Relaxed structures from a DFT study of interstitial Ag in InAl7N8 (Cm)

They can include metastable forms and reference structures, such as a clean host or a free molecule. Learned potentials proposed many of the starting structures, and made any amorphous part.

A periodic cell (AgAl28In4N32, charge +1), relaxed in r2SCAN:
65
Lattice="-5.0701 6.3149 5.4776 5.0701 6.3149 -5.4776 -5.1002 6.3149 -5.4806" pbc="T T T"
Al -0.004 10.997 -8.127
N -0.732 9.431 -7.417
Al -2.615 9.467 -7.312
Al -2.522 12.613 -7.327
N -0.606 12.607 -7.298
Al -2.626 15.752 -7.323
N -2.963 6.311 -5.466
In 0.022 9.387 -5.475
N 2.13 9.425 -5.465
N -3.201 9.521 -5.489
N -2.973 12.613 -5.498
Al -5.09 15.716 -5.461
N -3.176 15.712 -5.485
N 2.661 6.329 -5.429
Al -1.112 6.385 -5.362
Al -0.034 12.592 -5.448
Al -2.527 11.05 -4.565
Al 2.692 7.923 -4.492
N -5.777 10.941 -4.512
N -0.656 11.111 -4.503
Al -2.551 14.169 -4.548
N -5.749 14.281 -4.476
N -0.879 7.872 -4.386
Al -2.77 8.032 -4.437
N -5.578 8.058 -4.433
N -5.552 17.168 -4.42
N 1.9 7.855 -2.752
Al -5.153 10.997 -2.792
Al 0.009 11.001 -2.776
Al -0.024 4.746 -2.749
N 1.913 4.738 -2.744
Al -5.095 7.898 -2.664
Al -0.031 7.859 -2.736
N -3.157 11.04 -2.738
Al -5.115 14.199 -2.73
N -3.169 14.195 -2.726
N -3.191 4.689 -2.639
N -3.214 7.914 -2.623
N -0.711 6.299 -1.976
N -5.815 9.464 -1.952
Al -7.76 12.607 -1.954
N -0.517 12.612 -2.048
N -5.844 12.62 -1.876
Al -2.365 12.666 -1.928
Al -2.487 3.122 -1.814
N -0.576 3.141 -1.839
Al -2.594 6.3 -1.807
Al -2.477 9.47 -1.809
N -0.568 9.455 -1.81
Ag -4.205 11.873 -0.528
Al -0.012 3.191 -0.005
N -3.158 6.302 0.031
In 0.024 6.298 -0.029
In -5.1 9.416 0.013
N -2.938 9.487 0.027
In -0.076 12.612 -0.003
Al -2.544 4.715 0.921
Al -2.517 7.878 0.934
N -5.749 7.744 0.999
Al -7.806 10.914 1.017
Al -2.32 10.993 1.025
N -5.914 11.095 1.046
N -3.177 4.686 2.72
Al -5.047 7.903 2.709
N -3.169 7.905 2.723

A periodic cell (AgAl56In8N64, charge +1), relaxed in r2SCAN:
129
Lattice="-10.1702 -6.3149 -0.003 10.1702 -6.3149 0.003 0.0301 -6.3149 10.9582" pbc="T T T"
In -5.078 -9.471 0.002
N -2.969 -9.48 0.019
Al -0.012 -9.481 0.033
N 1.928 -9.47 0.033
N -8.053 -6.314 -0.001
Al -5.114 -6.313 0.04
N -3.157 -6.314 0.037
In 0.018 -6.313 0.006
N 2.124 -6.314 0.015
Al 5.069 -6.316 0.048
N 7.022 -6.319 0.041
In -5.068 -3.163 0
N -2.956 -3.157 0.015
Al -0.015 -3.159 0.045
N 1.927 -3.158 0.035
Al -2.55 -7.903 0.939
Al 2.567 -7.895 0.943
Al -2.531 -4.73 0.948
Al -2.514 -11.054 0.954
Al 2.541 -11.052 0.953
N -0.639 -10.943 1.015
N -0.674 -8.014 0.988
Al -7.629 -7.89 0.953
Al 7.657 -7.897 0.96
N -5.755 -7.78 1.009
N 4.441 -7.79 1.014
N -5.755 -4.848 1.009
N 4.435 -4.844 1.015
Al 2.559 -4.731 0.95
N -0.653 -4.625 1.024
N -0.64 -1.694 1.023
Al 5.051 -11.051 2.745
Al -5.018 -11.047 2.726
Al -5.124 -7.895 2.743
N -3.216 -7.909 2.742
Al -0.042 -7.94 2.7
Al 5.147 -7.896 2.733
N -3.213 -4.728 2.743
N -3.127 -11.061 2.754
Al 0 -11.048 2.759
N 1.917 -11.031 2.772
N -8.251 -7.915 2.771
N 1.93 -7.887 2.758
N 7.043 -7.894 2.76
Al -0.003 -4.724 2.762
N 1.927 -4.73 2.77
Al 0.001 -1.603 2.769
N -0.697 -9.479 3.532
N -5.775 -6.314 3.52
Al -2.64 -6.321 3.53
N 4.562 -6.311 3.456
N -0.686 -3.174 3.544
Al -2.586 -9.482 3.646
N -0.743 -6.308 3.61
Al 2.732 -6.257 3.574
Al -2.488 -12.635 3.663
N -0.558 -12.636 3.675
Al 2.488 -12.631 3.657
Al -7.569 -9.478 3.66
N -5.651 -9.483 3.661
Al 2.605 -9.471 3.654
N 4.517 -9.462 3.664
Al 7.597 -9.473 3.653
Ag 0.886 -7.105 4.951
Al -0.003 -12.656 5.524
N -2.956 -12.634 5.487
N 1.962 -12.629 5.515
In 5.071 -12.625 5.482
N -8.011 -9.479 5.5
Al -5.08 -9.474 5.503
N -3.151 -9.504 5.486
In -0.004 -9.547 5.51
N 2.155 -9.461 5.509
Al 5.095 -9.469 5.501
N 7.012 -9.437 5.486
N -2.929 -6.3 5.5
N 2.645 -6.28 5.533
In 5.069 -6.309 5.495
In 0.049 -3.193 5.497
Al -1.068 -6.228 5.601
Al -2.519 -14.187 6.44
Al 2.572 -14.209 6.447
Al -2.542 -11.085 6.447
Al 2.574 -11.054 6.45
N -0.633 -14.119 6.495
N -0.654 -11.203 6.52
Al -7.477 -11.008 6.475
N -5.61 -10.884 6.541
N 4.469 -10.935 6.504
Al 7.479 -10.891 6.545
N 4.59 -8.057 6.549
N -5.701 -8.002 6.497
Al -2.668 -8.017 6.509
Al 2.753 -7.924 6.516
N -0.801 -7.837 6.538
N -0.822 -4.744 6.579
Al 0.011 -14.198 8.24
N 1.931 -14.194 8.248
N -8.254 -11.068 8.227
N 1.931 -11.066 8.249
Al 10.169 -11.069 8.25
Al 0.002 -7.871 8.234
N 1.924 -7.872 8.236
Al -5.019 -14.233 8.28
N -3.117 -14.228 8.271
Al 5.057 -14.232 8.272
Al 0.014 -11.076 8.254
Al -5.035 -11.025 8.27
N -3.129 -11.035 8.271
Al 5.047 -11.027 8.28
N 6.948 -11.016 8.319
N -3.207 -7.925 8.294
N -0.672 -12.636 9.015
N -5.791 -9.481 9.021
N 4.375 -9.458 9.024
N -0.707 -6.317 8.998
Al 2.496 -15.793 9.142
Al -7.553 -12.625 9.127
N -5.628 -12.629 9.147
Al 2.6 -12.632 9.144
Al 2.493 -9.466 9.148
Al -2.459 -15.78 9.168
N -0.545 -15.793 9.158
Al -2.553 -12.631 9.152
N 4.512 -12.632 9.16
Al 7.572 -12.631 9.155
Al -2.46 -9.48 9.157
N -0.542 -9.469 9.15
In 0.04 -6.322 10.951

A periodic cell (AgAl28In4N32, charge +1), relaxed in r2SCAN:
65
Lattice="-5.0701 6.3149 5.4776 5.0701 6.3149 -5.4776 -5.1002 6.3149 -5.4806" pbc="T T T"
Al -0.05 11.074 -8.21
N -0.723 9.508 -7.455
Al -2.605 9.492 -7.364
N -0.684 12.662 -7.355
Al -2.571 12.633 -7.31
Al -2.777 15.748 -7.084
N -2.988 6.341 -5.501
Al -0.086 6.319 -5.474
In -5.088 6.372 -5.485
Al -4.988 9.472 -5.548
N -3.103 9.486 -5.529
In 0.002 9.525 -5.494
N -3.045 12.668 -5.483
Al -0.162 12.764 -5.509
N 2.149 9.306 -5.426
N -3.26 15.802 -5.333
Al 2.418 7.692 -4.575
Al -2.511 7.932 -4.606
Al -2.565 11.084 -4.559
N -0.644 7.808 -4.498
N -0.68 11.231 -4.491
Al -2.626 14.222 -4.477
N -5.802 14.343 -4.468
N -5.778 17.324 -4.473
N -5.853 8.107 -4.449
N -5.524 10.86 -4.43
N -3.202 8.017 -2.861
Al -0.05 4.781 -2.754
N -3.206 4.765 -2.699
N 1.863 4.778 -2.742
Al -5.089 7.905 -2.728
Al -0.045 7.908 -2.744
N 1.89 7.917 -2.73
Al -4.974 11.125 -2.68
N -3.12 11.075 -2.727
Al 0.002 11.085 -2.749
N -3.213 14.242 -2.679
Al -5.12 14.257 -2.727
N -5.905 9.512 -2.053
N -0.747 6.351 -1.99
N -0.689 12.662 -1.965
Al -2.646 6.448 -1.936
Al -2.489 9.51 -1.858
Al -7.596 12.613 -1.882
Al -2.496 3.172 -1.807
N -0.578 3.185 -1.837
N -0.572 9.491 -1.822
N -5.678 12.655 -1.841
Al -2.575 12.652 -1.845
N -3.428 6.953 -0.315
In -0.091 6.316 -0.005
In -5.081 9.489 -0.039
N -2.978 9.61 -0.043
N -3.212 12.567 -0.032
Al -0.094 9.509 0.058
Ag -2.912 5.15 0.425
Al -2.577 8.034 0.905
Al -2.552 11.089 0.946
N -5.843 7.869 1.007
Al -7.652 11.086 0.974
N -5.78 11.173 0.979
Al -1.797 3.499 1.691
Al -5.102 7.908 2.713
N -3.187 7.891 2.718
N -3.134 4.643 2.848

A periodic cell (AgAl28In4N32, charge -1), relaxed in r2SCAN:
65
Lattice="-5.0701 6.3149 5.4776 5.0701 6.3149 -5.4776 -5.1002 6.3149 -5.4806" pbc="T T T"
Al -0.089 11.016 -8.213
N -0.754 9.473 -7.391
Al -2.506 12.648 -7.303
N -0.608 12.631 -7.344
Al -2.644 9.467 -7.243
N 1.903 6.382 -5.452
In 0.037 9.466 -5.463
Al -0.111 12.523 -5.488
N -2.799 12.605 -5.47
N -2.944 6.293 -5.439
Al 0.003 6.396 -5.443
Al -5.12 9.51 -5.422
N -3.177 9.476 -5.403
N 2.138 9.488 -5.448
In -5.008 12.93 -5.404
In -5.066 18.83 -5.449
Ag -4.129 15.665 -4.631
Al -2.545 7.894 -4.529
Al 2.566 7.913 -4.525
N -5.732 7.972 -4.526
N -5.709 11.046 -4.544
Al -2.537 11.035 -4.518
Al -2.296 14.137 -4.516
N -0.673 7.808 -4.441
N -0.676 11.108 -4.425
N -5.989 17.276 -4.417
N -3.169 4.709 -2.758
Al -5.08 7.871 -2.795
Al -5.095 11.111 -2.8
Al -5.223 14.239 -2.822
N -3.202 7.862 -2.747
Al -0.051 7.906 -2.675
N 1.906 7.91 -2.702
Al -0.041 11.023 -2.684
N -3.214 11.095 -2.742
N -3.061 14.217 -2.681
Al 0.002 4.8 -2.601
N 1.88 4.763 -2.614
N -5.647 9.483 -2.135
Al -2.675 9.486 -1.956
N -0.728 6.351 -1.881
Al -7.534 9.495 -1.893
N -0.731 12.574 -1.906
Al -2.492 3.167 -1.799
N -0.602 3.198 -1.782
Al -2.616 6.304 -1.805
N -0.791 9.463 -1.848
Al -7.583 12.64 -1.807
N -5.66 12.643 -1.788
Al -2.601 12.626 -1.798
N -3.306 6.187 -0.055
In -5.171 9.534 -0.077
N -7.327 9.541 -0.047
N -3.015 9.49 -0.017
Al -1.129 9.257 0.085
Al -2.495 4.785 0.928
Al -7.351 11.144 0.977
Al -2.754 11.144 1.023
N -5.432 7.73 1.063
Al -3.121 7.725 1.07
N -5.496 11.268 1.096
N -1.322 7.727 1.213
N -3.159 4.754 2.768
Al -5.153 7.871 2.912
N -3.315 7.879 2.983

A periodic cell (AgAl28In4N32, charge -1), relaxed in r2SCAN:
65
Lattice="-5.0701 6.3149 5.4776 5.0701 6.3149 -5.4776 -5.1002 6.3149 -5.4806" pbc="T T T"
Al -0.05 11.057 -8.168
N -0.727 9.501 -7.384
Al -2.662 12.614 -7.426
Al -2.607 9.454 -7.29
N -0.785 12.614 -7.333
Al -2.605 15.774 -7.29
In -5.047 6.298 -5.457
N -2.944 6.3 -5.464
N -3.234 9.351 -5.505
N 2.187 9.47 -5.455
N -2.984 12.614 -5.485
N -3.23 15.875 -5.503
Al -0.03 6.299 -5.43
N 1.908 6.298 -5.405
In 0.048 9.638 -5.435
Al -1.039 12.608 -5.36
N -0.628 7.827 -4.538
Al -2.503 7.886 -4.545
Al 2.545 7.871 -4.525
N -5.759 7.959 -4.445
N -5.451 10.837 -4.413
Al -2.928 10.895 -4.442
Al -2.92 14.33 -4.442
N -5.45 14.391 -4.414
N -5.759 17.268 -4.445
N -1.112 10.947 -4.345
Al 0.009 4.675 -2.8
Al 0.011 7.923 -2.801
Al -0.089 11.101 -2.786
N -3.166 4.721 -2.715
N 1.89 4.684 -2.742
Al -5.119 7.854 -2.692
N -3.164 7.877 -2.716
N 1.891 7.915 -2.742
Al -5.102 10.99 -2.599
N -3.249 11.011 -2.564
Al -5.102 14.238 -2.601
N -3.248 14.216 -2.567
N -0.541 6.299 -2.158
Al -2.429 6.299 -1.895
N -5.796 9.411 -1.908
N -0.746 12.614 -1.886
Al -2.481 3.148 -1.82
N -0.573 3.125 -1.826
Al -2.479 9.449 -1.819
N -0.57 9.471 -1.824
Al -7.568 12.614 -1.816
N -5.677 12.615 -1.8
Al -2.624 12.614 -1.764
N -2.166 6.303 -0.06
In -0.038 6.298 -0.098
Al -0.008 3.042 0
In -5.023 9.282 0.041
N -2.885 9.442 0.023
Al -0.004 9.556 0.001
Ag -4.011 6.295 0.923
Al -7.575 11.029 0.934
N -5.7 11.087 0.941
Al -2.228 4.64 0.953
Al -2.229 7.96 0.955
Al -2.525 11.04 0.953
N -6.172 7.96 1.127
N -3.087 4.725 2.745
Al -5.159 7.812 2.693
N -3.092 7.871 2.743

A periodic cell (AgAl56In8N64, atomic moments summing to 0.7 μB), relaxed in r2SCAN:
129
Lattice="-10.1702 -6.3149 -0.003 10.1702 -6.3149 0.003 0.0301 -6.3149 10.9582" pbc="T T T"
N -2.939 -9.486 0.014
Al -0.026 -9.494 0.012
In 5.098 -9.366 0.032
N -8.039 -6.319 0.008
Al -5.092 -6.316 0.038
N -3.125 -6.323 0.03
In 10.148 -6.311 0.011
N -2.914 -3.166 0.012
In 5.113 -3.245 0.023
Al -0.021 -3.147 0.021
N 1.909 -3.121 0.004
N 2.184 -6.333 0.059
Al 4.018 -6.397 0.503
Al 2.573 -11.074 0.954
Al -2.399 -11.022 0.979
N -0.615 -8.01 1.02
Al -7.602 -7.875 0.953
Al -2.525 -7.899 0.955
Al 7.755 -7.899 0.97
N -5.713 -7.81 0.997
N -5.708 -4.828 0.995
Al -2.521 -4.739 0.955
N -0.616 -4.63 1.02
N -0.54 -10.889 1.07
Al 2.269 -8.092 1.096
Al 2.366 -4.58 1.057
N -0.547 -1.734 1.059
N 4.218 -4.732 1.174
N 4.077 -8.025 1.319
N -3.181 -11.079 2.741
Al -5.079 -7.887 2.747
Al -5.079 -4.75 2.75
Al -5.094 -11.068 2.804
Al 0.049 -11.027 2.789
N 1.961 -11.029 2.786
Al -10.123 -7.918 2.778
N -8.212 -7.916 2.781
N -3.158 -7.886 2.761
Al -0.087 -7.918 2.819
Al 5.072 -7.913 2.842
N 6.991 -7.87 2.75
N -3.159 -4.75 2.759
Al -0.054 -4.717 2.799
N 1.842 -4.71 2.847
N 1.788 -7.931 2.894
N -0.732 -9.501 3.55
N -5.757 -6.321 3.514
N -0.715 -3.14 3.536
Al -2.472 -12.632 3.641
N 4.364 -6.321 3.555
N -0.544 -12.632 3.67
Al 2.532 -12.631 3.666
Al -7.553 -9.469 3.684
N -5.634 -9.473 3.683
Al -2.604 -9.491 3.657
Al 2.622 -9.48 3.697
N 4.541 -9.501 3.727
Al 7.576 -9.462 3.652
Al -2.511 -6.312 3.66
N -0.606 -6.309 3.687
Al 2.461 -6.325 3.694
In -5.041 -12.635 5.497
N -2.934 -12.629 5.474
Al 0.009 -12.629 5.52
N 1.965 -12.63 5.516
In -10.133 -9.465 5.469
N -8.028 -9.478 5.497
Al -5.067 -9.49 5.507
N -3.128 -9.481 5.505
In 0.044 -9.483 5.479
N 2.147 -9.48 5.513
Al 5.114 -9.47 5.531
N 7.055 -9.462 5.504
In -5.06 -6.314 5.481
N -2.946 -6.314 5.487
Al 0.006 -6.316 5.526
N 1.957 -6.318 5.537
Al -2.508 -14.203 6.431
Al 2.576 -14.218 6.434
Al -2.51 -11.055 6.432
Al 2.59 -11.05 6.447
Al -7.571 -11.05 6.436
Al 7.675 -11.041 6.41
N -5.722 -8.037 6.433
Al -2.498 -7.897 6.413
Al 2.6 -7.904 6.443
N -0.636 -14.093 6.49
N -0.638 -11.169 6.493
N -5.697 -10.943 6.5
N 4.462 -10.917 6.463
N 4.474 -8.011 6.511
N -0.621 -7.793 6.483
N -0.62 -4.839 6.484
N -3.14 -14.226 8.245
Al -0.001 -14.206 8.227
N 1.896 -14.219 8.236
N -8.183 -11.059 8.231
Al 0 -11.057 8.229
N 1.896 -11.052 8.242
Al -10.07 -11.041 8.195
N -3.142 -11.034 8.243
Al 5.119 -11.035 8.188
N 7.06 -11.031 8.217
Al -5.094 -7.94 8.16
N -3.111 -7.889 8.225
Al 0.096 -7.906 8.201
N 1.991 -7.9 8.241
Al -5.062 -11.04 8.251
Al 5.112 -7.92 8.258
N 4.377 -12.617 8.812
N -0.466 -6.313 8.911
N -0.669 -12.632 9.004
Al 2.554 -12.636 9.037
Al 7.874 -12.576 9.006
N -5.763 -9.481 9.002
N 4.432 -9.499 9.02
Al -2.462 -15.794 9.127
N -0.55 -15.799 9.133
Al 2.53 -15.792 9.13
Al -7.546 -12.635 9.14
N -5.617 -12.638 9.148
Al -2.572 -12.629 9.135
Al -2.458 -9.465 9.13
N -0.541 -9.464 9.134
Al 2.54 -9.485 9.132
Ag 5.904 -13.122 10.33
N 7.787 -12.579 10.945
N 1.912 -15.849 10.951
In 0.028 -12.63 10.953

A periodic cell (AgAl28In4N32, atomic moments summing to 0.6 μB), relaxed in r2SCAN:
65
Lattice="-5.0701 6.3149 5.4776 5.0701 6.3149 -5.4776 -5.1002 6.3149 -5.4806" pbc="T T T"
Al -0.076 11.058 -8.162
N -0.71 9.472 -7.384
N -0.578 12.644 -7.271
Al -2.492 12.658 -7.275
Al -2.596 9.472 -7.248
N 1.914 6.375 -5.47
N 2.152 9.472 -5.459
In -5.03 12.741 -5.45
N -2.901 6.304 -5.449
Al 0.014 6.375 -5.442
Al -5.096 9.472 -5.425
N -3.148 9.472 -5.416
In 0.048 9.472 -5.442
N -2.901 12.64 -5.449
Al 0.014 12.57 -5.442
In -5.031 18.832 -5.45
Al -2.514 7.893 -4.53
Al 2.587 7.898 -4.528
N -5.713 7.961 -4.509
N -5.713 10.983 -4.509
Al -2.515 11.052 -4.529
Al -2.282 14.13 -4.511
Ag -4.132 15.789 -4.482
N -0.645 7.796 -4.448
N -0.645 11.148 -4.448
N -5.99 14.25 -4.375
N -5.99 17.324 -4.375
Al -5.07 7.866 -2.778
Al -5.07 11.078 -2.778
N -3.137 4.724 -2.718
N -3.189 7.853 -2.75
Al -0.011 7.898 -2.698
N 1.931 7.897 -2.708
Al -0.011 11.047 -2.698
N -3.189 11.092 -2.75
Al -5.146 14.202 -2.686
N -3.138 14.221 -2.719
Al 0.021 4.772 -2.621
N 1.899 4.764 -2.598
N -5.634 9.472 -2.089
Al -2.668 9.472 -1.983
N -0.699 6.341 -1.919
Al -7.533 9.472 -1.871
N -0.763 9.472 -1.909
N -0.699 12.604 -1.919
Al -2.466 3.157 -1.802
N -0.561 3.157 -1.794
Al -2.575 6.313 -1.812
Al -7.562 12.601 -1.798
N -5.648 12.615 -1.794
Al -2.575 12.631 -1.812
Al -1.021 9.472 -0.053
N -3.156 6.254 0.008
N -7.376 9.472 -0.021
In -5.13 9.472 -0.044
N -2.922 9.472 -0.013
Al -2.484 4.732 0.95
Al -2.751 7.786 1.042
Al -7.351 11.13 0.966
Al -2.751 11.158 1.042
N -5.486 7.715 1.075
N -5.485 11.229 1.074
N -3.139 4.733 2.77
Al -5.049 7.858 2.857
N -3.172 7.866 2.879

A periodic cell (AgAl28In4N32, atomic moments summing to 0.6 μB), relaxed in r2SCAN:
65
Lattice="-5.0701 6.3149 5.4776 5.0701 6.3149 -5.4776 -5.1002 6.3149 -5.4806" pbc="T T T"
Al 0.108 11.055 -8.135
N -0.99 9.504 -7.728
Al -2.513 12.635 -7.284
N -0.592 12.632 -7.328
Al -2.799 9.425 -7.192
N 1.74 6.79 -5.775
In 0.058 9.495 -5.638
Al -4.88 15.748 -5.61
N -2.999 6.343 -5.495
Al -0.117 6.444 -5.534
Al -0.061 12.579 -5.483
In -5.046 12.656 -5.516
N -3.021 15.771 -5.536
N -3.236 9.455 -5.386
N 2.231 9.547 -5.443
N -2.95 12.653 -5.443
Al 2.548 7.976 -4.558
Al -2.461 14.231 -4.578
Al -2.574 7.904 -4.509
N -0.712 7.873 -4.499
N -5.745 7.988 -4.461
N -5.718 10.996 -4.473
Al -2.55 11.034 -4.52
N -0.684 11.128 -4.498
N -5.804 14.382 -4.51
N -5.375 17.148 -4.491
Ag 2.12 5.354 -4.385
Al -0.006 7.902 -2.786
Al -0.01 11.066 -2.774
N -3.18 14.289 -2.845
N -3.084 4.74 -2.734
Al -0.101 4.765 -2.704
Al -5.076 7.915 -2.728
N -3.177 7.915 -2.7
N 1.912 7.897 -2.728
N -3.168 11.037 -2.698
Al -5.074 11.056 -2.734
Al -5.08 14.233 -2.733
N 1.765 4.733 -2.409
N -0.717 6.37 -1.966
N -5.735 9.49 -1.975
N -0.729 12.622 -2.001
Al -7.61 9.481 -1.892
N -0.539 9.482 -1.854
N -5.722 12.65 -1.895
Al -2.615 12.698 -1.935
N -0.607 3.132 -1.829
Al -2.53 3.16 -1.815
Al -2.582 6.325 -1.848
Al -2.458 9.466 -1.807
Al -7.617 12.623 -1.84
Al -0.082 3.163 0.045
N -3.189 6.205 -0.032
N -2.883 9.297 0.028
In -4.997 9.532 -0.002
In -0.047 12.616 -0.029
Al -2.663 7.66 0.895
Al -7.621 11.072 0.91
Al -2.496 4.744 0.958
N -5.666 7.786 0.957
N -5.732 11.226 0.973
Al -1.655 9.745 1.452
N -3.163 4.756 2.743
N -3.215 7.845 2.73
Al -5.119 7.873 2.726

A periodic cell (AgAl28In4N32, charge +3, net moment 2 μB), relaxed in HSE06:
65
Lattice="-5.0701 6.3149 5.4776 5.0701 6.3149 -5.4776 -5.1002 6.3149 -5.4806" pbc="T T T"
Al -0.091 11.096 -8.045
N -0.675 9.442 -7.375
Al -2.572 9.441 -7.227
Al -2.484 12.647 -7.245
N -0.568 12.654 -7.213
N -2.923 6.265 -5.426
Al 0.061 6.319 -5.399
N 1.981 6.318 -5.434
Al -5.065 9.442 -5.388
N -3.123 9.441 -5.402
In 0.061 9.441 -5.412
N 2.158 9.441 -5.435
In -5.018 12.616 -5.447
N -2.923 12.618 -5.425
Al -2.497 7.863 -4.519
Al 2.597 7.878 -4.491
Al -2.496 11.019 -4.519
Al -2.262 14.05 -4.474
N -0.625 7.75 -4.444
N -5.702 7.948 -4.446
N -5.702 10.935 -4.445
N -0.624 11.132 -4.443
N -5.794 14.268 -4.401
N -5.793 17.244 -4.4
Ag -4.188 15.755 -4.092
N -3.14 4.673 -2.715
N -3.167 7.837 -2.725
Al 0.015 7.844 -2.703
Al -5.057 7.862 -2.718
N 1.935 7.862 -2.682
Al -5.057 11.02 -2.717
N -3.166 11.047 -2.726
Al 0.015 11.038 -2.702
N -3.14 14.208 -2.716
Al 0.072 4.727 -2.614
N 1.971 4.739 -2.611
Al -5.164 14.102 -2.567
N -5.685 9.441 -1.963
Al -2.599 9.442 -1.989
N -0.669 6.291 -1.906
Al -7.579 9.441 -1.877
N -0.663 9.441 -1.874
N -0.668 12.591 -1.906
N -0.513 3.127 -1.764
Al -2.544 6.308 -1.792
Al -7.554 12.551 -1.768
Al -2.543 12.575 -1.791
Al -2.409 3.125 -1.746
N -5.638 12.544 -1.736
Al -0.979 9.442 -0.085
N -3.088 6.25 0.043
N -7.599 9.442 0.042
In -5.047 9.442 0.004
N -2.852 9.441 0.008
In -10.088 12.581 0.031
Al -5.009 6.248 0.078
Al -2.472 4.69 0.986
Al -7.333 11.149 1.003
N -5.492 7.729 1.082
Al -2.653 7.779 1.057
Al -2.652 11.103 1.057
N -5.493 11.153 1.083
N -3.135 4.706 2.796
Al -4.999 7.842 2.863
N -3.1 7.829 2.867

A periodic cell (AgAl28In4N32, charge +2, net moment 1 μB), relaxed in HSE06:
65
Lattice="-5.0701 6.3149 5.4776 5.0701 6.3149 -5.4776 -5.1002 6.3149 -5.4806" pbc="T T T"
Al -0.094 11.09 -8.128
N -0.701 9.472 -7.409
Al -2.594 9.471 -7.265
Al -2.501 12.669 -7.275
N -0.586 12.661 -7.256
N -2.944 6.293 -5.453
N 1.939 6.361 -5.465
In 0.034 9.471 -5.456
N 2.135 9.472 -5.469
N -2.944 12.65 -5.452
In -5.055 12.672 -5.459
Al 0.033 6.37 -5.44
Al -5.095 9.472 -5.419
N -3.149 9.472 -5.433
N -0.656 7.791 -4.462
Al -2.527 7.895 -4.541
Al 2.57 7.909 -4.527
N -5.727 7.981 -4.479
N -5.727 10.963 -4.479
Al -2.527 11.049 -4.541
N -0.655 11.152 -4.462
Al -2.276 14.074 -4.485
N -5.88 14.282 -4.421
N -5.886 17.295 -4.419
Ag -4.141 15.799 -4.333
Al -5.079 7.877 -2.751
Al -5.079 11.068 -2.751
N -3.151 4.721 -2.737
N -3.191 7.865 -2.748
Al -0.017 7.883 -2.717
N 1.911 7.893 -2.711
N -3.19 11.079 -2.748
Al -0.016 11.061 -2.716
Al -5.157 14.171 -2.654
N -3.151 14.222 -2.736
Al 0.039 4.76 -2.634
N 1.927 4.772 -2.628
N -5.688 9.473 -2.009
Al -2.635 9.472 -1.998
N -0.691 6.327 -1.927
Al -7.581 9.472 -1.923
N -0.699 9.472 -1.872
N -0.69 12.616 -1.927
Al -2.458 3.156 -1.8
N -0.553 3.157 -1.793
Al -2.572 6.32 -1.819
Al -7.57 12.591 -1.799
N -5.655 12.601 -1.78
Al -2.571 12.625 -1.819
Al -1.046 9.473 -0.061
Al -5.037 6.26 0.04
N -3.129 6.269 0.013
N -7.524 9.469 -0.023
In -5.087 9.47 -0.015
N -2.919 9.472 -0.02
In -10.125 12.587 0.017
Al -2.499 4.72 0.951
Al -2.677 7.789 1.032
Al -7.34 11.187 0.992
Al -2.681 11.156 1.033
N -5.505 7.739 1.057
N -5.5 11.204 1.055
N -3.158 4.736 2.767
Al -5.031 7.868 2.843
N -3.143 7.858 2.847

A periodic cell (AgAl28In4N32, charge +1), relaxed in HSE06:
65
Lattice="-5.0701 6.3149 5.4776 5.0701 6.3149 -5.4776 -5.1002 6.3149 -5.4806" pbc="T T T"
Al -0.073 11.074 -8.143
N -0.705 9.473 -7.402
Al -2.594 9.472 -7.258
Al -2.494 12.669 -7.27
N -0.579 12.652 -7.263
N 1.938 6.365 -5.46
In 0.04 9.472 -5.457
N 2.139 9.472 -5.467
In -5.048 12.693 -5.453
N -2.934 6.288 -5.448
Al 0.031 6.371 -5.438
Al -5.097 9.472 -5.424
N -3.147 9.472 -5.424
N -2.935 12.656 -5.446
N -0.648 7.797 -4.459
Al -2.52 7.886 -4.538
Al 2.575 7.91 -4.521
N -5.722 7.971 -4.495
N -5.722 10.972 -4.495
Al -2.52 11.057 -4.537
N -0.649 11.147 -4.458
Al -2.28 14.125 -4.501
N -5.914 14.279 -4.409
Ag -4.172 15.794 -4.449
N -5.915 17.296 -4.408
Al -5.072 7.877 -2.764
N -3.185 7.854 -2.752
Al -5.073 11.067 -2.764
N -3.186 11.09 -2.751
N -3.144 4.726 -2.724
Al -0.011 7.892 -2.711
N 1.923 7.9 -2.702
Al -0.011 11.052 -2.71
Al -5.143 14.187 -2.666
N -3.146 14.217 -2.726
Al 0.033 4.769 -2.631
N 1.92 4.771 -2.614
N -5.644 9.472 -2.049
Al -2.661 9.472 -1.996
N -0.685 6.34 -1.917
Al -7.544 9.473 -1.867
N -0.729 9.472 -1.882
N -0.686 12.604 -1.916
Al -2.466 3.156 -1.809
N -0.556 3.157 -1.795
Al -2.569 6.312 -1.816
Al -7.564 12.591 -1.795
N -5.649 12.608 -1.786
Al -2.569 12.633 -1.816
Al -1.069 9.471 -0.064
Al -5.039 6.259 0.041
N -3.132 6.264 0.017
N -7.492 9.472 -0.005
In -5.149 9.471 -0.027
N -2.938 9.472 -0.018
In -10.117 12.565 0.024
Al -2.494 4.72 0.957
Al -2.703 7.793 1.037
Al -7.348 11.137 0.976
Al -2.704 11.151 1.038
N -5.492 7.725 1.065
N -5.491 11.219 1.065
N -3.147 4.729 2.775
Al -5.038 7.86 2.846
N -3.151 7.859 2.862
